Relaxed structures: amorphous Hf62Si38 oxynitride with 20% N

A learned potential made each cell by melting and quenching, and DFT then relaxed it at 0 K.

A cell of the glass, with its volume free (Hf21N12O50Si13), relaxed in r2SCAN+rVV10:
96
Lattice="10.7726 0 0 0 10.7726 0 0 0 10.7726" pbc="T T T"
O 0.68 5.388 0.143
Hf 0.874 3.108 0.318
N 0.558 1.042 0.396
O 9.306 7.755 0.845
O 2.745 7.115 1.043
Hf 3.007 9.095 1.03
O 7.847 2.352 1.099
Hf 6.063 3.409 1.133
Hf 9.691 5.785 1.097
O 8.881 10.282 1.152
Si 5.975 7.49 1.358
O 10.111 3.72 1.46
O 4.83 8.541 1.718
O 4.356 2.886 1.848
O 5.649 5.899 1.795
N 1.078 9.463 1.963
O 1.855 2.746 2.101
O 3.365 0.086 2.238
Hf 1.128 0.71 2.491
O 7.138 7.775 2.553
Hf 8.799 8.954 2.607
O 0.452 5.931 2.722
Hf 2.395 6.214 2.707
N 8.603 5.43 2.779
Hf 8.784 3.227 2.885
Si 3.226 3.077 2.984
O 6.732 3.772 2.994
O 10.293 1.57 3.317
Si 0.981 8.812 3.505
Si 4.254 0.409 3.585
O 5.84 0.854 3.555
Hf 6.699 5.752 3.552
N 3.258 4.582 3.719
O 10.251 8.137 3.797
N 2.272 7.81 3.943
O 8.005 10.129 3.951
N 3.325 1.782 4.142
Hf 10.01 5.923 4.394
O 1.036 10.212 4.41
Si 7.137 0.568 4.519
O 9.897 3.887 4.549
O 8.042 1.93 4.562
O 4.996 6.76 4.556
O 4.281 9.914 4.561
O 8.114 6.604 5.215
Hf 3.756 8.184 5.281
Hf 9.944 2.016 5.468
N 6.256 4.79 5.546
Hf 4.097 5.004 5.564
O 1.155 1.75 5.762
Si 2.791 1.959 5.769
O 0.326 6.318 5.932
O 6.849 0.242 6.109
O 3.289 3.325 6.442
Si 7.183 6.096 6.436
O 3.072 6.432 6.366
Hf 1.196 10.409 6.435
O 9.816 0.107 6.632
O 3.152 0.599 6.562
Si 6.381 3.963 7.023
N 2.647 8.952 6.972
O 9.676 3.042 7.062
O 6.109 2.411 7.273
Hf 1.454 7.187 7.335
O 0.069 8.779 7.346
O 6.371 7.028 7.464
Si 6.759 0.932 7.561
N 7.719 4.876 7.626
O 5.045 4.61 7.794
Si 9.587 9.737 7.846
O 8.28 8.854 8.226
O 5.582 0.103 8.379
O 1.283 0.392 8.379
O 0.478 5.412 8.396
Hf 9.574 4.302 8.51
Hf 3.302 10.424 8.492
O 7.959 1.218 8.592
O 3.464 1.538 8.958
O 2.387 6.789 9.104
Hf 4.181 3.287 9.161
Hf 6.654 5.982 9.301
N 9.904 10.237 9.475
Si 1.663 5.462 9.618
O 9.948 2.841 9.8
N 2.44 3.983 9.866
Si 0.718 10.695 9.883
Si 5.594 0.342 10.06
O 8.53 5.404 10.103
O 1.969 9.624 10.053
O 5.656 4.502 10.241
Hf 8.242 8.922 10.299
O 5.516 1.941 10.402
O 4.351 10.127 10.356
Hf 8.86 1.162 10.509
N 6.618 7.592 10.55
O 7.033 10.588 10.535

A cell of the glass, with its volume free (Hf23N14O53Si14), relaxed in r2SCAN+rVV10:
104
Lattice="10.763 0 0 0 10.763 0 0 0 10.763" pbc="T T T"
O 0.425 2.057 0.136
Si 1.543 5.016 0.16
N 4.335 8.805 0.425
Si 4.456 10.584 0.376
Hf 4.77 4.601 0.558
Hf 1.96 8.484 0.592
O 8.753 8.861 0.591
O 0.768 9.971 0.797
O 6.76 4.785 0.956
N 3.638 0.979 1.331
N 9.353 0.622 1.419
O 6.354 7.53 1.399
O 9.23 5.165 1.746
O 0.441 7.567 1.678
Hf 7.229 0.436 1.811
O 1.567 4.999 1.8
Hf 10.061 9.348 2.052
O 4.183 6.19 2.215
O 4.068 3.525 2.316
Hf 7.466 6.065 2.315
O 2.79 9.033 2.395
Si 4.366 1.905 2.527
O 6.026 1.916 2.688
Hf 4.647 8.212 2.655
O 5.818 9.943 2.747
O 0.076 2.742 2.777
Hf 0.043 5.896 2.782
Si 9.952 1.365 2.861
O 8.273 9.856 3.015
O 0.256 0.162 3.277
O 9.249 7.199 3.412
O 8.469 1.762 3.489
Hf 3.269 5.013 3.634
O 3.739 1.225 3.873
N 6.941 4.905 3.909
O 1.76 6.394 3.981
Hf 2.232 10.357 3.996
N 6.301 7.493 4.178
Si 0.543 3.179 4.297
Hf 7.045 2.901 4.416
O 2.106 3.527 4.367
O 1.01 8.835 4.388
O 4.017 8.921 4.531
Hf 6.941 9.405 4.463
O 10.508 4.603 4.56
O 0.01 1.923 5.146
Si 6.831 6.134 5.086
Si 9.296 7.489 5.08
O 5.18 3.271 5.202
O 4.078 5.794 5.233
Si 1.345 7.476 5.162
O 8.652 8.88 5.334
O 6.283 1.003 5.486
O 8.37 6.268 5.708
N 2.528 0.175 5.915
Hf 4.142 1.486 5.91
N 10.679 7.008 5.854
O 8.259 3.588 5.959
Hf 4.587 7.811 6.085
O 8.645 0.459 6.213
O 2.467 7.542 6.312
O 6.054 6.202 6.548
Hf 10.133 5.152 6.646
N 6.263 9.414 6.581
Si 7.141 0.178 6.668
O 3.371 3.071 6.934
Hf 4.889 4.496 6.879
Hf 10.217 1.411 6.986
O 0.29 3.378 7.157
O 0.283 10.347 7.422
Si 7.941 3.561 7.566
O 4.419 0.577 7.694
O 0.983 5.66 7.84
Hf 2.458 10.451 7.903
N 6.336 3.485 8.011
O 3.499 5.377 8.039
N 3.966 8.514 7.996
O 8.774 2.271 8.1
O 6.964 0.49 8.238
Hf 2.007 3.824 8.158
O 8.803 4.82 8.228
Hf 2.36 7.122 8.393
Hf 5.472 9.782 8.512
O 1.83 1.635 8.589
O 9.278 8.598 8.787
Si 10.568 9.624 8.84
N 1.324 8.855 9.143
O 9.913 0.253 9.508
Hf 6.674 2.018 9.596
O 6.687 8.35 9.663
O 3.388 0.008 9.861
Si 8.338 8.085 10.018
O 4.988 6.279 10.203
N 2.603 3.854 10.28
O 8.336 6.518 10.289
O 0.04 4.793 10.36
O 2.09 6.519 10.433
O 5.137 2.91 10.46
Hf 8.857 4.615 10.526
Hf 2.318 1.789 10.574
N 8.381 2.511 10.643
Si 9.723 1.381 10.718
Si 5.555 7.676 10.734
N 6.079 0.233 10.758

A cell of the glass, with its volume free (Hf21N12O50Si13), relaxed in r2SCAN+rVV10:
96
Lattice="10.6798 0 0 0 10.6798 0 0 0 10.6798" pbc="T T T"
O 9.812 8.21 0.037
O 3.33 9.514 0.034
O 3.572 1.454 0.124
O 8.363 4.508 0.094
Si 2.547 0.224 0.19
O 7.667 9.321 0.16
Si 0.415 7.262 0.34
O 9.687 0.801 0.359
Si 4.308 2.828 0.476
Hf 1.448 4.709 0.648
Hf 6.994 5.813 0.59
N 5.349 7.68 0.648
O 5.994 0.271 0.71
O 1.308 8.399 1.073
O 3.149 3.629 1.305
Hf 10.559 10.059 1.299
O 5.521 2.559 1.538
N 0.022 6.003 1.452
O 2.629 6.144 1.544
O 1.64 0.327 1.551
Hf 3.378 8.142 1.59
O 7.93 2.279 1.741
Si 6.587 1.327 1.779
O 8.076 6.976 1.765
Hf 6.492 9.01 1.851
O 5.971 4.975 1.988
O 0.814 3.65 2.45
Si 9.375 6.297 2.528
O 4.566 9.528 2.579
O 9.662 10.345 2.976
N 6.769 0.301 3.113
N 8.954 4.707 3.083
Hf 7.08 3.894 3.158
Hf 2.737 3.094 3.305
Hf 1.503 6.242 3.342
O 4.255 1.907 3.626
N 10.197 7.352 3.559
N 2.599 7.83 3.587
Si 10.268 3.751 3.666
O 6.587 8.137 3.666
O 9.796 2.262 4.076
Hf 4.795 0.119 4.159
Hf 8.522 0.61 4.242
O 2.896 4.809 4.153
O 7.229 2.407 4.69
O 0.381 4.743 4.723
O 6.626 5.062 4.68
O 2.808 10.35 4.681
O 1.78 2.518 4.988
Si 9.673 7.969 5.02
O 8.692 9.328 5.235
O 8.465 6.872 5.507
Hf 6.672 8.268 5.541
Hf 2.525 8.368 5.512
O 6.131 10.255 5.741
Si 7.556 5.547 5.901
O 0.298 8.065 6
N 4.576 8.185 6.02
Hf 2.195 0.941 6.142
Si 7.567 2.773 6.247
Hf 1.897 4.314 6.242
O 4.181 1.173 6.313
O 8.335 4.219 6.439
O 8.615 1.444 6.484
N 2.334 6.471 6.493
O 3.963 4.323 6.846
O 6.458 6.397 6.771
Hf 4.353 6.325 7.013
O 0.276 0.135 7.141
O 6.301 2.799 7.18
N 2.654 9.817 7.309
Hf 4.735 9.992 7.31
O 0.54 4.769 7.558
Si 9.516 0.77 7.681
N 2.189 2.461 7.749
Hf 0.581 6.727 7.778
Hf 4.456 2.635 7.907
O 9.303 6.992 8.015
Si 1.342 9.955 8.325
O 8.665 10.28 8.408
O 10.1 2.016 8.575
N 6.176 9.016 8.577
O 5.114 0.796 8.684
O 0.691 8.591 8.758
O 4.368 6.929 8.873
Si 1.087 2.098 8.987
Hf 8.465 8.296 9.165
N 1.439 0.471 9.546
O 7.612 1.944 9.503
O 7.003 6.836 9.505
Hf 6.802 0.14 9.587
Si 5.573 7.746 9.613
O 4.683 3.53 9.758
O 1.086 6.271 9.869
O 0.754 3.138 10.229
Hf 9.044 2.625 10.567

A cell of the glass, with its volume free (Hf23N14O53Si14), relaxed in r2SCAN+rVV10:
104
Lattice="10.8073 0 0 0 10.8073 0 0 0 10.8073" pbc="T T T"
Si 1.199 6.714 0.329
O 1.589 5.133 0.421
O 9.102 2.328 0.621
O 4.857 8.56 0.662
O 8.843 8.852 0.651
Si 3.998 7.203 0.758
N 2.419 7.807 0.782
O 10.683 7.054 1.186
Hf 5.636 4.498 1.401
Si 4.919 1.269 1.549
O 8.037 0.394 1.819
O 6.039 2.424 1.758
Si 9.623 8.047 1.89
Hf 3.241 9.806 1.877
O 3.326 1.371 1.958
Hf 7.013 9.416 1.964
N 7.537 4.531 2.108
O 4.509 6.445 2.141
N 5.218 10.527 2.25
Hf 8.07 2.452 2.582
O 4.233 4.006 2.71
N 8.343 7.369 2.703
O 10.288 9.251 2.808
O 1.642 10.595 2.865
Si 8.233 5.685 3.135
O 5.951 8.146 3.294
O 9.718 5.147 3.606
Si 4.64 7.28 3.554
N 3.424 8.462 3.7
Hf 2.348 1.577 3.821
Si 0.441 10.031 3.845
O 9.62 2.204 3.863
O 1.724 3.493 3.917
O 7.415 9.845 3.934
O 1.779 6.258 4.19
O 4.235 1.016 4.299
O 7.063 2.78 4.29
Hf 3.441 4.599 4.393
O 7.233 5.878 4.484
Hf 5.331 10.047 4.462
O 4.594 6.191 4.717
Si 2.247 7.73 4.795
Hf 7.668 8.022 4.821
Hf 0.314 4.872 4.923
O 1.097 8.94 4.883
N 0.482 0.513 4.979
O 9.526 7.513 5.287
Si 10.146 1.821 5.371
O 4.634 3.497 5.537
Hf 6.736 4.07 5.626
O 6.309 0.326 5.817
O 5.777 8.389 5.755
O 2.555 1.612 5.943
O 3.805 10.154 6.148
N 0.12 3.135 6.204
Hf 4.742 1.537 6.295
O 8.515 4.44 6.278
O 2.353 4.687 6.272
O 9.05 1.201 6.401
N 2.589 7.622 6.422
O 8.206 9.192 6.53
Hf 1.823 10.415 6.624
O 0.079 5.99 6.764
O 6.417 2.593 7.146
Hf 9.742 7.977 7.165
Hf 4.38 8.309 7.178
Hf 7.683 0.207 7.37
Hf 2.135 3.01 7.431
Hf 9.867 4.321 7.697
Hf 2.04 6.046 7.8
O 0.566 9.236 7.768
O 3.933 2.142 8.052
O 1.411 1.022 8.185
O 5.645 0.285 8.256
O 6.109 5.287 8.306
O 4.002 6.601 8.303
N 8.518 6.815 8.335
O 3.189 9.472 8.513
N 0.859 4.405 8.655
O 5.777 8.507 8.757
O 8.68 9.768 8.878
N 3.186 4.429 8.966
Hf 5.794 2.258 9.076
O 10.162 2.307 9.058
Si 7.559 5.61 9.122
Si 4.664 5.269 9.183
N 8.455 4.223 9.304
N 7.728 1.45 9.399
O 1.035 7.199 9.532
Si 0.633 1.396 9.617
Hf 7.552 8.246 9.641
Hf 1.501 9.307 9.695
Hf 4.838 10.069 9.828
Si 8.764 2.72 9.885
Si 1.833 4.085 9.981
O 5.472 3.882 10.243
O 1.609 2.502 10.391
N 0.149 10.778 10.374
O 7.115 6.424 10.486
Hf 8.801 0.141 10.716
O 4.972 1.144 10.692
O 4.507 5.965 10.687
O 6.796 9.914 10.706
O 2.949 10.298 10.785

A cell of the glass, with its volume free (Hf21N12O50Si13), relaxed in r2SCAN+rVV10:
96
Lattice="10.6534 0 0 0 10.6534 0 0 0 10.6534" pbc="T T T"
O 4.898 6.99 0.104
Si 1.682 6.561 0.222
Hf 1.174 0.76 0.443
O 6.041 9.835 0.524
Hf 4.887 1.137 0.581
Hf 2.645 3.731 0.553
N 9.657 0.632 0.774
Hf 8.295 2.31 0.804
N 8.76 8.611 0.85
O 4.77 3.375 0.939
O 0.569 7.494 0.877
O 2.971 1.789 1.124
O 9.669 3.785 1.129
O 2.176 9.787 1.081
O 2.867 5.963 1.205
Si 4.258 6.78 1.592
Si 9.936 7.74 1.841
O 6.902 1.063 2.058
Hf 7.251 9.461 2.104
N 7.152 3.779 2.161
Si 5.508 4.033 2.246
O 4.235 0.172 2.347
O 0.913 1.412 2.372
O 5.068 5.64 2.448
Si 3.068 9.603 2.432
O 2.188 3.767 2.502
O 9.663 6.311 2.585
N 3.794 8.062 2.563
Hf 8.93 4.363 2.878
O 6.572 7.9 2.94
O 10.247 8.694 3.123
Hf 2.834 1.709 3.236
Hf 10.531 0.036 3.432
O 8.992 2.231 3.353
Si 7.663 1.303 3.5
O 4.652 3.265 3.469
O 8.331 10.447 3.577
N 2.1 10.263 3.729
O 1.211 6.699 4.089
Hf 1.735 4.586 4.167
O 8.054 5.848 4.289
Hf 5.058 7.846 4.282
O 5.411 9.677 4.539
O 6.638 1.576 4.69
N 10.354 4.466 4.717
O 1.731 2.717 4.802
Hf 9.977 6.409 4.88
O 3.826 1.333 5.057
O 3.143 5.657 5.211
N 10.554 0.422 5.387
Si 2.201 6.984 5.415
Hf 5.056 2.952 5.457
O 3.122 8.291 5.46
Si 7.148 5.767 5.636
O 6.492 4.328 5.734
O 6.086 6.944 5.742
Hf 2.37 10.434 5.779
Hf 6.055 0.052 6.063
Hf 0.091 2.516 6.091
O 7.818 9.876 6.271
O 0.966 6.878 6.51
O 8.481 6.056 6.658
O 5.9 1.902 6.926
O 4.095 10.35 6.908
O 1.681 1.335 6.981
Hf 9.519 10.359 7.021
O 3.943 3.682 7.063
O 1.178 9.475 7.182
O 9.008 1.676 7.264
N 0.683 3.691 7.645
O 9.512 8.239 7.555
Si 8.76 6.871 8.082
Hf 2.377 2.626 8.265
Si 4.688 4.501 8.319
O 4.575 6.112 8.26
O 6.161 10.62 8.311
Hf 7.179 2.194 8.442
Hf 0.791 8.019 8.35
Si 4.457 10.361 8.494
O 6.17 3.943 8.573
O 9.985 6.162 8.89
O 7.427 7.202 8.875
N 4.706 8.744 8.882
O 8.425 10.107 9.199
Si 4.078 7.272 9.311
O 3.544 4.063 9.413
N 3.78 0.899 9.456
O 8.697 3.055 9.535
Hf 10.451 4.035 9.454
N 2.373 7.256 9.505
Hf 6.693 8.958 9.49
O 0.231 9.619 9.732
N 1.258 2.577 10.034
O 6.651 1.753 10.298
Si 9.435 9.892 10.488
O 1.085 5.085 10.62

A cell of the glass, with its volume free (Hf21N12O50Si13), relaxed in r2SCAN+rVV10:
96
Lattice="10.71 0 0 0 10.71 0 0 0 10.71" pbc="T T T"
N 4.912 7.185 0.121
O 7.584 7.982 0.122
O 10.408 1.579 0.287
O 10.341 6.765 0.29
O 1.979 8.555 0.404
Hf 5.737 3.408 0.821
N 7.525 2.284 0.879
Si 6.199 7.823 1.029
Hf 9.542 3.06 1.179
Si 1.976 4.431 1.225
N 4.831 1.617 1.355
Hf 3.33 7.715 1.42
O 8.69 5.14 1.485
O 2.276 6.024 1.466
O 2.182 0.967 1.618
O 3.222 3.525 1.74
Hf 6.376 0.442 1.827
O 5.532 9.14 1.811
N 0.509 4.107 1.89
O 10.516 10.173 2.081
Si 3.411 1.926 2.169
Hf 10.518 5.954 2.175
O 6.583 7.024 2.406
O 6.137 4.272 2.514
Si 1.278 10.672 2.506
O 2.276 9.446 2.993
O 7.818 9.986 2.994
O 9.373 2.262 3.093
Hf 7.55 5.375 3.346
N 0.619 7.364 3.546
O 3.451 7.404 3.486
Hf 9.456 0.237 3.666
O 6.313 1.313 3.652
O 3.388 1.844 3.789
O 9.593 5.034 3.828
O 8.65 7.332 3.793
O 0.807 0.74 3.879
Hf 6.847 8.488 3.93
Si 2.031 8.149 4.017
Si 10.042 7.787 4.542
Hf 9.573 3.342 4.864
O 5.255 9.129 4.933
O 9.927 9.381 4.928
N 7.553 4.104 5.078
O 6.208 6.525 5.052
Hf 2.021 1.697 5.248
Hf 6.521 2.36 5.213
O 8.625 1.417 5.352
O 0.73 3.151 5.357
Hf 4.217 7.258 5.453
N 2.245 8.144 5.69
N 3.149 5.502 5.752
O 7.598 8.836 5.802
O 10.223 7.175 6.062
O 1.913 0.106 6.355
O 3.236 2.588 6.595
Si 3.705 4.185 6.626
N 5.366 3.65 6.691
Hf 6.712 5.279 6.687
Hf 1.383 6.281 6.774
N 6.717 1.06 6.948
Hf 5.979 9.626 6.94
Si 8.46 1.329 7.139
O 9.123 2.947 7.11
Hf 9.102 8.773 7.138
O 4.441 8.255 7.211
O 9.575 0.073 7.332
Hf 2.638 9.387 7.42
O 0.183 4.892 7.522
O 4.312 10.686 7.708
Hf 4.873 1.876 7.943
O 2.942 4.677 8.044
O 8.122 5.505 7.969
Si 10.215 3.624 8.231
O 5.446 6.038 8.162
O 1.717 7.516 8.291
N 7.406 9.035 8.3
O 0.512 2.377 8.423
O 9.656 7.449 8.642
O 8.546 1.465 8.939
O 1.245 9.975 8.902
Hf 10.591 0.709 9.266
O 3.475 2.358 9.305
Si 3.081 3.884 9.44
O 6.133 2.394 9.458
O 9.577 4.075 9.719
Si 5.373 5.916 9.755
Hf 0.476 8.219 9.825
Hf 8.701 5.935 9.851
Si 7.885 9.36 9.883
O 9.543 9.629 9.957
Si 7.361 1.493 10.079
O 4.405 4.606 10.189
O 1.814 4.24 10.324
O 6.772 5.312 10.375
N 7.037 10.623 10.569
